Relaxed structures: F-43m GaAs(110) on Fd-3m ZnAl2O4(110)

2 cells of GaAs(110) on 1 of ZnAl2O4(110), with [001] along [1-10]; the film is strained by +0.9% and +0.9% in the plane and −0.4% along its normal. The learned potential PET-MAD placed the film on the substrate, for up to three pairs of terminations. DFT then relaxed up to 6 Å on each side of the interface, with the rest of the substrate held and the rest of the film rigid, and the same atoms of each slab alone.

The interface (28 Al, 24 As, 24 Ga, 56 O and 14 Zn atoms), relaxed in r2SCAN+rVV10:
146
Lattice="5.7 0 0 0 8.0611 0 0 0 57.6" pbc="T T F"
O 2.866 4.608 6.912
O 2.851 1.198 7.395
Al 2.853 3.015 7.443
Zn 2.852 5.989 8.22
Al 1.566 0.882 8.737
Al 4.135 0.881 8.741
O 1.526 2.832 8.669
O 4.173 2.827 8.676
O 1.37 7.19 8.666
O 4.332 7.191 8.669
Zn 5.697 3.913 8.801
O 0.002 0.923 9.727
Al 0.001 7.003 9.869
O 2.848 1.16 10.017
Al 2.848 3.041 10.136
O 2.85 4.896 10.174
O 0 5.151 10.175
Zn 0 1.968 11.44
Al 1.438 5.068 11.448
Al 4.261 5.068 11.448
O 1.558 3.135 11.481
O 4.139 3.135 11.482
O 1.243 6.94 11.453
O 4.456 6.94 11.454
Zn 2.85 7.971 11.519
O 2.85 4.924 12.718
O 0 5.153 12.718
Al 2.85 3.023 12.88
Al 0 7.053 12.88
O 0 0.893 13.042
O 2.85 1.122 13.042
Al 1.425 1.008 14.305
Al 4.275 1.008 14.305
O 1.587 2.908 14.305
O 4.113 2.908 14.305
Zn 0 4.03 14.305
Zn 2.85 6.046 14.305
O 1.263 7.168 14.305
O 4.437 7.168 14.305
O 0 0.893 15.568
O 2.85 1.122 15.568
Al 2.85 3.023 15.73
Al 0 7.053 15.73
O 2.85 4.924 15.892
O 0 5.153 15.892
Zn 2.85 0 17.155
Zn 0 2.015 17.155
O 1.587 3.137 17.155
O 4.113 3.137 17.155
Al 1.425 5.038 17.155
Al 4.275 5.038 17.155
O 1.263 6.939 17.155
O 4.437 6.939 17.155
O 2.85 4.924 18.418
O 0 5.153 18.418
Al 2.85 3.023 18.58
Al 0 7.053 18.58
O 0 0.893 18.742
O 2.85 1.122 18.742
Al 1.425 1.008 20.005
Al 4.275 1.008 20.005
O 1.587 2.908 20.005
O 4.113 2.908 20.005
Zn 0 4.03 20.005
Zn 2.85 6.046 20.005
O 1.263 7.168 20.005
O 4.437 7.168 20.005
O 0 0.893 21.268
O 2.85 1.122 21.268
Al 2.85 3.023 21.43
Al 0 7.053 21.43
O 2.85 4.924 21.592
O 0 5.153 21.592
O 1.574 3.143 22.813
O 4.131 3.145 22.824
Zn 2.85 7.968 22.787
Zn 0.001 2.013 22.853
Al 1.421 5.049 22.872
Al 4.28 5.051 22.868
O 1.24 6.926 22.852
O 4.459 6.928 22.859
O 2.855 4.919 24.123
Al 2.853 3.051 24.178
O 5.694 5.111 24.21
O 2.862 1.163 24.292
Al 5.696 6.997 24.403
O 5.685 0.966 24.533
Al 1.523 0.945 25.497
O 1.552 2.877 25.548
Al 4.161 0.941 25.558
O 4.106 2.853 25.646
O 1.383 7.247 25.555
O 4.348 7.255 25.601
Zn 2.874 6.065 25.794
Zn 5.669 3.999 25.878
Al 2.769 3.082 26.874
O 2.783 1.212 26.964
O 2.919 4.779 27.26
As 0.428 3.207 28.448
As 0.328 7.161 28.398
Ga 1.778 0.983 28.759
Ga 1.829 5.26 28.777
Ga 4.88 7.209 30.539
As 3.412 1.154 30.565
Ga 4.788 3.199 30.554
As 3.409 5.226 30.621
As 0.545 3.176 32.543
Ga 1.97 1.164 32.566
Ga 1.96 5.197 32.585
As 0.552 7.216 32.573
As 3.403 1.166 34.556
Ga 4.819 3.181 34.556
As 3.403 5.197 34.556
Ga 4.819 7.211 34.556
Ga 1.969 1.166 36.546
As 0.553 3.181 36.546
Ga 1.969 5.196 36.546
As 0.553 7.212 36.546
As 3.403 1.166 38.536
Ga 4.819 3.181 38.536
As 3.403 5.197 38.536
Ga 4.819 7.211 38.536
Ga 1.969 1.166 40.526
As 0.553 3.181 40.526
Ga 1.969 5.196 40.526
As 0.553 7.212 40.526
As 3.403 1.166 42.516
Ga 4.819 3.181 42.516
As 3.403 5.197 42.516
Ga 4.819 7.211 42.516
Ga 1.969 1.166 44.506
As 0.553 3.181 44.506
Ga 1.969 5.196 44.506
As 0.553 7.212 44.506
As 3.378 1.166 46.509
Ga 4.805 3.181 46.48
As 3.378 5.197 46.509
Ga 4.805 7.211 46.48
As 0.564 3.178 48.472
As 0.564 7.208 48.472
Ga 1.982 1.163 48.565
Ga 1.982 5.194 48.565
Ga 4.414 3.175 50.037
Ga 4.414 7.205 50.037
As 3.227 1.158 50.702
As 3.227 5.189 50.702

The strained slab of F-43m GaAs(110) alone (24 As and 24 Ga atoms), relaxed in r2SCAN+rVV10:
48
Lattice="5.7 0 0 0 8.0611 0 0 0 35.84" pbc="T T F"
As 0.407 3.175 6.75
As 0.408 7.206 6.75
Ga 1.595 1.161 7.412
Ga 1.595 5.191 7.412
Ga 4.865 3.179 8.886
Ga 4.866 7.21 8.886
As 3.446 1.163 8.976
As 3.446 5.194 8.976
As 0.565 3.183 10.941
As 0.565 7.212 10.941
Ga 1.992 1.167 10.97
Ga 1.992 5.197 10.97
As 3.437 1.167 12.944
Ga 4.853 3.182 12.944
As 3.437 5.198 12.944
Ga 4.853 7.212 12.944
Ga 2.003 1.167 14.934
As 0.587 3.182 14.934
Ga 2.003 5.197 14.934
As 0.587 7.213 14.934
As 3.437 1.167 16.924
Ga 4.853 3.182 16.924
As 3.437 5.198 16.924
Ga 4.853 7.212 16.924
Ga 2.003 1.167 18.914
As 0.587 3.182 18.914
Ga 2.003 5.197 18.914
As 0.587 7.213 18.914
As 3.437 1.167 20.904
Ga 4.853 3.182 20.904
As 3.437 5.198 20.904
Ga 4.853 7.212 20.904
Ga 2.003 1.167 22.895
As 0.587 3.182 22.894
Ga 2.003 5.197 22.895
As 0.587 7.213 22.894
As 3.413 1.167 24.898
Ga 4.839 3.182 24.869
As 3.413 5.197 24.898
Ga 4.839 7.212 24.869
As 0.598 3.179 26.86
As 0.598 7.209 26.86
Ga 2.017 1.164 26.953
Ga 2.017 5.194 26.953
Ga 4.448 3.176 28.425
Ga 4.448 7.206 28.425
As 3.261 1.159 29.09
As 3.261 5.19 29.09
